Relaxed structures from a DFT study of In in place of Hf at the 180° domain wall on (010) in polar orthorhombic (Pca21) Hf0.5Zr0.5O2

They can include metastable forms and reference structures, such as a clean host or a free molecule. Learned potentials proposed many of the starting structures, and made any amorphous part.

The defect with the wall at one place (Hf27InO112Zr28, charge -1), relaxed in r2SCAN+rVV10:
168
Lattice="5.0629 5.2509 0 -5.0629 5.2509 0 0.001 0.0001 35.2089" pbc="T T T"
O -1.215 1.374 0.222
O -3.762 6.504 0.225
O 1.301 6.504 0.224
O -1.215 6.624 0.222
Hf 0.08 2.803 1.153
Zr -2.453 5.074 1.159
Zr 2.61 5.074 1.159
Hf 0.08 8.054 1.153
O -3.105 3.27 2.107
O 1.958 3.27 2.107
O -0.564 4.556 2.135
O -0.564 9.807 2.135
O -0.55 1.928 2.874
O -3.094 5.9 2.899
O 1.968 5.9 2.899
O -0.55 7.179 2.874
Hf 0.106 0.169 3.859
Hf 0.106 5.42 3.859
Zr -2.425 7.706 3.852
Zr 2.638 7.706 3.852
O -1.148 3.852 4.815
O -3.695 4.018 4.813
O 1.368 4.018 4.814
O -1.148 9.103 4.815
O -1.154 1.225 5.219
O -1.154 6.476 5.219
O -3.701 6.645 5.221
O 1.362 6.645 5.221
Hf 0.103 2.791 6.195
Zr -2.428 5.081 6.203
Zr 2.636 5.081 6.203
Hf 0.104 8.042 6.195
O -3.12 3.288 7.158
O 1.943 3.288 7.158
O -0.578 4.536 7.185
O -0.577 9.788 7.184
O -0.583 1.906 7.878
O -3.127 5.918 7.905
O 1.936 5.918 7.904
O -0.584 7.156 7.878
Hf 0.102 0.163 8.899
Hf 0.101 5.415 8.899
Zr -2.43 7.709 8.894
Zr 2.634 7.71 8.894
O -3.691 4.026 9.848
O 1.372 4.025 9.848
O -1.144 9.093 9.848
O -1.144 3.844 9.851
O -1.16 1.22 10.243
O -1.16 6.471 10.244
O -3.706 6.647 10.248
O 1.356 6.648 10.245
Hf 0.103 2.791 11.24
Zr 2.635 5.081 11.248
Hf 0.103 8.04 11.239
Zr -2.428 5.081 11.251
O -3.121 3.284 12.187
O 1.942 3.284 12.19
O -0.579 4.538 12.22
O -0.577 9.791 12.211
O -0.595 1.901 12.907
O -3.139 5.916 12.942
O 1.921 5.919 12.934
O -0.598 7.152 12.909
Hf 0.085 0.16 13.943
Hf 0.092 5.418 13.947
Zr -2.446 7.708 13.941
Zr 2.619 7.707 13.939
O -1.157 3.849 14.879
O -3.708 4.013 14.873
O 1.361 4.018 14.879
O -1.162 9.098 14.859
O -1.179 1.227 15.268
O -1.171 6.486 15.287
O -3.724 6.636 15.294
O 1.346 6.64 15.283
Hf 0.085 2.788 16.28
Zr -2.433 5.076 16.284
Zr 2.625 5.076 16.295
Hf 0.092 8.055 16.282
O -3.13 3.292 17.225
O 1.918 3.284 17.235
O -0.563 4.562 17.231
O -0.619 9.777 17.195
O -0.641 1.953 17.943
O -3.003 5.927 17.989
O 1.913 5.911 17.996
O -0.554 7.192 17.994
In 0.118 0.165 18.936
Hf 0.066 5.423 18.968
Zr -2.446 7.713 18.976
Zr 2.608 7.693 18.974
O -1.181 3.879 19.922
O 1.327 4.013 19.928
O -3.718 3.972 19.951
O -1.212 9.063 19.995
O -1.2 1.291 20.401
O -1.164 6.476 20.357
O 1.333 6.613 20.354
O -3.689 6.655 20.383
Hf 0.078 2.797 21.284
Zr -2.46 5.08 21.285
Zr 2.631 5.083 21.283
Hf 0.086 8.044 21.291
O -3.105 3.273 22.271
O 1.945 3.287 22.279
O -0.573 4.555 22.29
O -0.554 9.809 22.301
O -0.563 7.188 23.046
O -0.547 1.947 23.058
O -3.096 5.889 23.075
O 1.965 5.894 23.066
Hf 0.088 0.181 23.995
Hf 0.085 5.428 23.986
Zr -2.452 7.7 23.979
Zr 2.619 7.698 23.983
O 1.312 3.886 24.953
O -1.202 3.995 24.954
O 1.314 9.135 24.951
O -1.203 9.246 24.954
O -1.173 1.25 25.406
O -1.171 6.5 25.402
O -3.719 6.63 25.402
O 1.343 6.628 25.396
Hf 0.046 2.804 26.306
Zr -2.483 5.077 26.309
Zr 2.578 5.076 26.309
Hf 0.045 8.053 26.303
O -1.831 3.274 27.282
O -4.373 4.555 27.309
O 0.69 4.554 27.312
O -1.831 8.524 27.282
O 0.668 1.936 28.055
O -1.851 5.896 28.079
O 3.212 5.896 28.079
O 0.669 7.186 28.052
Hf 0.017 0.173 29.01
Hf 0.017 5.424 29.012
Zr -2.514 7.704 29.003
Zr 2.549 7.704 29.003
O 1.282 3.861 29.986
O -1.235 4.012 29.983
O 3.828 4.012 29.983
O 1.281 9.111 29.986
O -1.245 1.388 30.404
O -3.791 6.483 30.401
O 1.272 6.484 30.401
O -1.245 6.64 30.404
Hf 0.019 2.797 31.343
Zr -2.512 5.081 31.348
Zr 2.551 5.08 31.348
Hf 0.019 8.048 31.343
O -1.847 3.276 32.308
O -4.392 4.555 32.333
O 0.671 4.555 32.333
O -1.847 8.527 32.308
O 0.68 1.935 33.076
O -1.843 5.894 33.104
O 3.221 5.894 33.104
O 0.68 7.185 33.076
Hf 0.038 0.178 34.049
Hf 0.038 5.429 34.049
Zr -2.492 7.699 34.042
Zr 2.571 7.699 34.042
O -1.183 3.88 34.984
O -3.731 3.999 34.987
O 1.332 3.998 34.987
O -1.183 9.131 34.984
